Relaxed surfaces of HfTiO4 (P2/c)

Miller indices refer to the conventional cell with roughly a = 4.7 Å, b = 5.6 Å, c = 5.1 Å, beta = 91.0°. A slab's termination, or an adsorbate's site, needn't be the most stable one. Unless it was free, the lattice is the bulk crystal's, which may come from another functional.

A (111) slab (6 Hf, 24 O and 6 Ti atoms), relaxed in HSE06+D4 with the first 21 atoms held:
36
Lattice="6.7584 0 0 3.1818 6.5756 0 0 0 23.2325" pbc="T T F"
O 3.104 1.217 6.322
O 3.95 5.809 6.588
O 5.955 1.6 6.685
O 7.73 5.181 7.029
Ti 4.154 2.252 7.33
Hf 5.851 6.034 7.402
Ti 9.297 6.402 7.427
O 5.504 3.916 7.455
Hf 7.324 3.044 7.609
O 2.653 3.203 8.09
O 0.872 1.063 8.395
O 4.313 0.865 8.535
O 9.45 5.713 9.272
O 5.695 5.868 9.431
O 7.297 3.56 9.582
Ti 0.937 0.402 10.128
O 4.486 3.031 10.1
Hf 2.61 3.864 10.109
Hf 4.149 0.794 10.624
O 2.272 1.627 10.633
Ti 5.821 4.256 10.605
O 6.223 1.079 11.139
O 4.262 5.368 11.294
O 7.234 5.518 11.455
O 2.456 3.806 12.19
O 5.922 3.576 12.303
O 4.109 1.463 12.631
Hf 6.196 1.611 13.105
O 1.249 0.739 13.268
Ti 7.387 4.823 13.278
Hf 4.062 5.211 13.314
Ti 2.606 2.413 13.379
O 8.956 6.053 13.682
O 7.577 3.055 14.013
O 5.985 5.4 14.107
O 3.64 3.435 14.381
